Relaxed structures: R3m GeTe(11-20) on R-3m CuGaO2(01-12)

2 cells of GeTe(11-20) on 3 of CuGaO2(01-12), with [2-201] along [01-1-1]; the film is strained by +4.1% and −1.7% in the plane and −1.6% along its normal. The learned potential PET-MAD placed the film on the substrate, for up to three pairs of terminations. DFT then relaxed up to 6 Å on each side of the interface, with the rest of the substrate held and the rest of the film rigid, and the same atoms of each slab alone.

The interface (27 Cu, 27 Ga, 22 Ge, 54 O and 22 Te atoms), relaxed in r2SCAN+rVV10:
152
Lattice="0 5.9763 0 -8.8799 0 0 0 0 57.6" pbc="T T F"
O -5.921 1.851 7.085
O -2.961 1.851 7.085
O -0.001 1.851 7.085
Cu -8.879 0.082 7.654
Cu -5.919 0.082 7.654
Cu -2.959 0.082 7.654
Ga -7.401 2.864 7.672
Ga -4.441 2.864 7.672
Ga -1.481 2.864 7.672
O -5.919 4.229 8.039
O -2.959 4.229 8.039
O 0.001 4.229 8.039
O -7.399 2.615 9.589
O -4.439 2.615 9.589
O -1.479 2.615 9.589
Ga -5.92 3.848 10.023
Ga -2.96 3.848 10.023
Ga 0 3.848 10.023
Cu -7.397 0.838 10.09
Cu -4.437 0.838 10.09
Cu -1.477 0.838 10.09
O -7.399 5.037 10.563
O -4.439 5.037 10.563
O -1.479 5.037 10.563
O -5.92 3.352 11.962
O -2.96 3.352 11.962
O 0 3.352 11.962
Cu -5.92 1.578 12.491
Cu -2.96 1.578 12.491
Cu 0 1.578 12.491
Ga -7.4 4.566 12.491
Ga -4.44 4.566 12.491
Ga -1.48 4.566 12.491
O -5.92 5.78 13.021
O -2.96 5.78 13.021
O 0 5.78 13.021
O -7.4 4.085 14.418
O -4.44 4.085 14.418
O -1.48 4.085 14.418
Cu -7.4 2.311 14.948
Cu -4.44 2.311 14.948
Cu -1.48 2.311 14.948
Ga -5.92 5.299 14.948
Ga -2.96 5.299 14.948
Ga 0 5.299 14.948
O -7.4 0.537 15.477
O -4.44 0.537 15.477
O -1.48 0.537 15.477
O -5.92 4.818 16.875
O -2.96 4.818 16.875
O 0 4.818 16.875
Ga -7.4 0.056 17.404
Ga -4.44 0.056 17.404
Ga -1.48 0.056 17.404
Cu -5.92 3.044 17.404
Cu -2.96 3.044 17.404
Cu 0 3.044 17.404
O -5.92 1.27 17.933
O -2.96 1.27 17.933
O 0 1.27 17.933
O -7.4 5.551 19.331
O -4.44 5.551 19.331
O -1.48 5.551 19.331
Ga -5.92 0.789 19.86
Ga -2.96 0.789 19.86
Ga 0 0.789 19.86
Cu -7.4 3.777 19.86
Cu -4.44 3.777 19.86
Cu -1.48 3.777 19.86
O -7.4 2.003 20.39
O -4.44 2.003 20.39
O -1.48 2.003 20.39
O -5.92 0.308 21.787
O -2.96 0.308 21.787
O 0 0.308 21.787
Ga -7.4 1.522 22.317
Ga -4.44 1.522 22.317
Ga -1.48 1.522 22.317
Cu -5.92 4.51 22.317
Cu -2.96 4.51 22.317
Cu 0 4.51 22.317
O -8.871 2.738 22.833
O -2.965 2.736 22.833
O -5.924 2.734 22.851
O -4.442 1.038 24.239
O -1.475 1.075 24.232
O -7.404 1.045 24.252
Cu -1.477 5.282 24.722
Ga -5.922 2.245 24.789
Ga -8.867 2.284 24.754
Ga -2.972 2.26 24.753
Cu -7.393 5.248 24.799
Cu -4.451 5.24 24.762
O -1.477 3.51 25.209
O -7.395 3.468 25.323
O -4.449 3.461 25.278
O -5.905 1.74 26.728
O -2.927 1.811 26.687
O -0.054 1.853 26.696
Cu -0.081 0.027 27.098
Ga -1.504 3.149 27.098
Cu -2.923 5.973 27.105
Ga -4.433 3.064 27.22
Cu -5.909 5.902 27.166
Ga -7.368 2.99 27.272
O -2.941 4.215 27.67
O -5.923 4.15 27.761
O -0.043 4.255 27.776
Te -8.146 1.867 29.808
Ge -8.418 4.598 29.771
Te -4.035 1.915 29.901
Ge -4.042 4.675 30.067
Te -1.699 4.881 31.708
Ge -6.276 1.808 31.832
Ge -1.977 1.825 31.85
Te -6.087 4.902 31.952
Te -8.393 1.9 33.946
Te -3.873 1.904 33.939
Ge -8.679 4.666 33.99
Ge -4.226 4.793 34.003
Ge -6.454 1.748 36.015
Ge -2.014 1.748 36.015
Te -6.173 4.894 36.016
Te -1.733 4.894 36.016
Te -8.393 1.906 38.07
Te -3.953 1.906 38.07
Ge -8.674 4.737 38.07
Ge -4.234 4.737 38.07
Ge -6.454 1.748 40.124
Ge -2.014 1.748 40.124
Te -6.173 4.894 40.125
Te -1.733 4.894 40.125
Te -8.393 1.906 42.179
Te -3.953 1.906 42.179
Ge -8.674 4.737 42.179
Ge -4.234 4.737 42.179
Ge -6.454 1.748 44.233
Ge -2.014 1.748 44.233
Te -6.173 4.894 44.234
Te -1.733 4.894 44.234
Ge -8.624 4.64 46.205
Ge -4.184 4.64 46.205
Te -8.36 1.912 46.286
Te -3.92 1.912 46.286
Te -6.095 4.905 48.441
Te -1.655 4.905 48.441
Ge -6.279 1.791 48.643
Ge -1.839 1.791 48.643
Ge -8.365 4.627 50.204
Ge -3.925 4.627 50.204
Te -8.355 1.951 50.497
Te -3.915 1.951 50.497

The strained slab of R3m GeTe(11-20) alone (22 Ge and 22 Te atoms), relaxed in r2SCAN+rVV10:
44
Lattice="0 5.9763 0 -8.8799 0 0 0 0 34.56" pbc="T T F"
Te -8.327 2.016 6.969
Te -3.888 2.014 6.969
Ge -8.319 4.656 7.223
Ge -3.879 4.655 7.223
Ge -6.263 1.861 8.828
Ge -1.824 1.863 8.83
Te -6.059 4.96 8.989
Te -1.619 4.962 8.99
Te -8.318 1.976 11.086
Te -3.878 1.974 11.086
Ge -8.595 4.703 11.211
Ge -4.155 4.702 11.211
Ge -6.436 1.805 13.169
Ge -1.996 1.805 13.169
Te -6.155 4.951 13.169
Te -1.716 4.951 13.169
Te -8.376 1.962 15.223
Te -3.935 1.962 15.223
Ge -8.656 4.793 15.223
Ge -4.216 4.793 15.223
Ge -6.436 1.805 17.278
Ge -1.996 1.805 17.278
Te -6.155 4.951 17.278
Te -1.716 4.951 17.278
Te -8.376 1.962 19.332
Te -3.935 1.962 19.332
Ge -8.656 4.793 19.332
Ge -4.216 4.793 19.332
Ge -6.436 1.805 21.387
Ge -1.996 1.805 21.387
Te -6.155 4.951 21.387
Te -1.716 4.951 21.387
Te -8.342 1.969 23.44
Te -3.902 1.969 23.44
Ge -8.606 4.696 23.358
Ge -4.166 4.696 23.358
Te -6.077 4.962 25.594
Te -1.637 4.962 25.594
Ge -6.261 1.848 25.796
Ge -1.822 1.848 25.796
Ge -8.347 4.684 27.357
Ge -3.907 4.684 27.357
Te -8.337 2.007 27.651
Te -3.897 2.007 27.651
